Relaxed structures from a DFT study of the gas-phase abstraction MoH2Cp2 + O → MoHCp2 + OH

They can include metastable forms and fragments. Learned potentials proposed many of the starting structures.

The products' complex (10 C, 12 H, 1 Mo and 1 O atoms, triplet), relaxed in ωB97X-D3(BJ):
24
pbc="F F F"
Mo -0.581 0.142 0.154
C 1.021 -1.825 -0.684
H 1.724 -1.742 -1.512
C -0.396 -2.003 -0.813
H -0.934 -2.197 -1.74
C -0.949 -2.082 0.501
H -1.986 -2.307 0.748
C 0.099 -1.792 1.413
H 0.003 -1.736 2.497
C 1.321 -1.685 0.673
H 2.302 -1.473 1.101
C 0.511 2.173 0.628
H 0.562 2.488 1.669
C -0.576 2.409 -0.254
H -1.51 2.907 0.001
C -0.271 1.78 -1.493
H -0.899 1.782 -2.383
C 1.046 1.234 -1.395
H 1.567 0.695 -2.185
C 1.527 1.477 -0.097
H 2.486 1.15 0.304
H -1.982 0.061 -0.765
H -2.388 -0.045 1.921
O -1.698 0.591 1.709

The reactants' complex (10 C, 12 H, 1 Mo and 1 O atoms, triplet), relaxed in ωB97X-D3(BJ):
24
pbc="F F F"
Mo -0.194 -0.636 0.301
C -1.624 -0.821 -1.452
H -2.008 -1.839 -1.488
C -0.407 -0.344 -2.03
H 0.248 -0.927 -2.677
C -0.391 1.1 -1.894
H 0.393 1.758 -2.27
C -1.451 1.467 -1.093
H -1.676 2.469 -0.725
C -2.183 0.259 -0.735
H -3.121 0.229 -0.182
C 1.09 1.313 1.011
H 0.74 2.33 0.847
C 0.76 0.481 2.135
H 0.171 0.779 3
C 1.424 -0.762 1.972
H 1.349 -1.62 2.637
C 2.101 -0.733 0.725
H 2.713 -1.533 0.311
C 1.911 0.565 0.151
H 2.317 0.897 -0.803
H -1.359 -0.209 1.426
H 0.319 -2.129 -0.277
O -1.121 -2.094 1.108
